Relaxed surfaces of Ca2CrTaO6 (P21/c)

Miller indices refer to the conventional cell with roughly a = 5.5 Å, b = 5.6 Å, c = 9.5 Å, beta = 125.0°. A slab's termination, or an adsorbate's site, needn't be the most stable one. Unless it was free, the lattice is the bulk crystal's, which may come from another functional.

A (001) slab with NH3 added as an adsorbate (8 Ca, 4 Cr, 3 H, 1 N, 24 O and 4 Ta atoms), relaxed in r2SCAN+U with the first 12 atoms held:
44
Lattice="5.4055 5.5168 0 -5.4055 5.5168 0 0 0 21.1532" pbc="T T F"
O -2.268 2.583 6.315
O -0.39 5.353 6.317
O 5.016 5.353 6.317
O -2.268 8.1 6.316
Ca -0.102 3.002 6.503
Ca -2.603 5.865 6.498
Ca 2.802 5.865 6.498
Ca -0.102 8.519 6.502
O 1.154 1.607 7.877
O -3.776 4.376 7.895
O 1.629 4.376 7.895
O 1.154 7.123 7.877
Cr -2.664 2.774 8.175
Ta -5.339 5.521 8.225
Ta 0.061 5.52 8.214
Cr -2.666 8.289 8.175
O -1.037 3.873 8.563
O -1.558 6.633 8.558
O 3.846 6.638 8.553
O -1.048 9.39 8.563
O 2.254 2.864 10.149
O 2.262 8.386 10.149
O -4.94 5.616 10.169
O 0.495 5.63 10.172
Ca -0.077 2.534 10.291
Ca 2.838 5.343 10.303
Ca -2.615 5.355 10.328
Ca -0.07 8.082 10.288
O -1.189 4.002 11.788
O -1.432 6.79 11.795
O 3.962 6.802 11.798
O -1.202 9.503 11.784
Ta 2.635 2.75 11.968
Cr 0.088 5.495 12.016
Ta 2.634 8.272 11.971
Cr -5.345 5.495 12.104
O 1.26 1.518 12.364
O -3.831 4.28 12.39
O 1.57 4.288 12.399
O 1.252 7.034 12.368
N 4.994 5.445 14.133
H 3.988 5.409 14.254
H 0.023 10.144 14.545
H -0.036 0.764 14.565

A (001) slab with NH3 added as an adsorbate (8 Ca, 4 Cr, 3 H, 1 N, 24 O and 4 Ta atoms), relaxed in r2SCAN+U with the first 12 atoms held:
44
Lattice="5.4055 5.5168 0 -5.4055 5.5168 0 0 0 21.1532" pbc="T T F"
O 1.266 1.511 6.339
O -3.818 4.276 6.315
O 1.588 4.276 6.316
O 1.266 7.028 6.339
Ta 2.667 2.737 6.679
Cr -5.312 5.483 6.66
Cr 0.093 5.483 6.661
Ta 2.667 8.254 6.679
O -1.157 3.977 6.938
O -1.428 6.766 6.942
O 3.978 6.766 6.941
O -1.157 9.494 6.938
Ca -0.038 2.534 8.397
Ca -2.572 5.32 8.378
Ca 2.827 5.316 8.383
Ca -0.029 8.06 8.385
O 2.295 2.845 8.511
O -4.903 5.597 8.512
O 0.486 5.608 8.502
O 2.303 8.376 8.517
O -1.017 3.856 10.142
O 3.869 6.613 10.139
O -1.014 9.373 10.122
O -1.536 6.636 10.152
Cr -2.639 2.752 10.511
Ta -5.307 5.502 10.471
Ta 0.075 5.515 10.454
Cr -2.652 8.285 10.492
O 1.663 4.384 10.724
O 1.152 1.61 10.78
O -3.728 4.382 10.801
O 1.164 7.122 10.759
Ca -0.111 8.46 12.135
Ca -0.067 2.993 12.161
Ca 2.824 5.791 12.15
Ca -2.548 5.895 12.24
O -2.252 2.528 12.403
O 5.029 5.325 12.362
O -0.313 5.361 12.361
O -2.295 8.157 12.385
H -3.15 3.648 13.543
H -4.477 4.734 13.765
N -3.533 4.469 14.06
H -3.509 4.294 15.054

A (001) slab with NH3 added as an adsorbate (8 Ca, 4 Cr, 3 H, 1 N, 24 O and 4 Ta atoms), relaxed in r2SCAN+U with the first 12 atoms held:
44
Lattice="5.4055 5.5168 0 -5.4055 5.5168 0 0 0 21.1532" pbc="T T F"
O -2.268 2.583 6.315
O -0.39 5.353 6.317
O 5.016 5.353 6.317
O -2.268 8.1 6.316
Ca -0.102 3.002 6.503
Ca -2.603 5.865 6.498
Ca 2.802 5.865 6.498
Ca -0.102 8.519 6.502
O 1.154 1.607 7.877
O -3.776 4.376 7.895
O 1.629 4.376 7.895
O 1.154 7.123 7.877
Cr -2.665 2.771 8.181
Ta -5.345 5.526 8.208
Ta 0.063 5.519 8.209
Cr -2.665 8.287 8.194
O -1.553 6.631 8.549
O 3.843 6.63 8.547
O -1.038 3.87 8.569
O -1.04 9.395 8.557
O 2.314 2.845 10.169
O -4.924 5.638 10.166
O 0.493 5.619 10.166
O 2.234 8.379 10.152
Ca -0.024 2.575 10.314
Ca 2.829 5.292 10.294
Ca -2.596 5.369 10.31
Ca -0.113 8.067 10.279
O -1.213 4.001 11.786
O -1.427 6.769 11.768
O 3.959 6.793 11.789
O -1.189 9.534 11.766
Cr -5.33 5.494 12.005
Cr 0.077 5.49 12.004
Ta 2.621 8.261 11.964
Ta 2.644 2.74 12.068
O 1.249 1.502 12.361
O -3.865 4.272 12.397
O 1.536 4.268 12.366
O 1.23 7.034 12.398
H -0.869 8.122 14.012
N -1.866 8.181 14.208
H -2.145 7.362 14.735
H 3.362 3.492 14.763

A (001) slab (8 Ca, 4 Cr, 24 O and 4 Ta atoms), relaxed in r2SCAN+U with the first 12 atoms held:
40
Lattice="5.4055 5.5168 0 -5.4055 5.5168 0 0 0 21.1532" pbc="T T F"
O -2.268 2.583 6.315
O -0.39 5.353 6.317
O 5.016 5.353 6.317
O -2.268 8.1 6.316
Ca -0.102 3.002 6.503
Ca -2.603 5.865 6.498
Ca 2.802 5.865 6.498
Ca -0.102 8.519 6.502
O 1.154 1.607 7.877
O -3.776 4.376 7.895
O 1.629 4.376 7.895
O 1.154 7.123 7.877
Cr -2.661 2.772 8.178
Ta -5.345 5.522 8.212
Ta 0.06 5.522 8.212
Cr -2.661 8.289 8.178
O -1.561 6.63 8.549
O 3.844 6.63 8.549
O -1.036 3.869 8.558
O -1.036 9.386 8.558
O 2.283 2.858 10.152
O -4.935 5.62 10.169
O 0.471 5.62 10.17
O 2.284 8.373 10.152
Ca -0.059 2.573 10.306
Ca -2.594 5.362 10.332
Ca 2.811 5.362 10.33
Ca -0.059 8.09 10.307
O -1.205 4.016 11.792
O -1.418 6.804 11.798
O 3.987 6.804 11.798
O -1.205 9.532 11.792
Ta 2.64 2.752 11.982
Cr -5.326 5.498 12.021
Cr 0.08 5.498 12.022
Ta 2.64 8.268 11.981
O 1.269 1.497 12.329
O 1.269 7.014 12.329
O -3.866 4.268 12.35
O 1.54 4.268 12.351
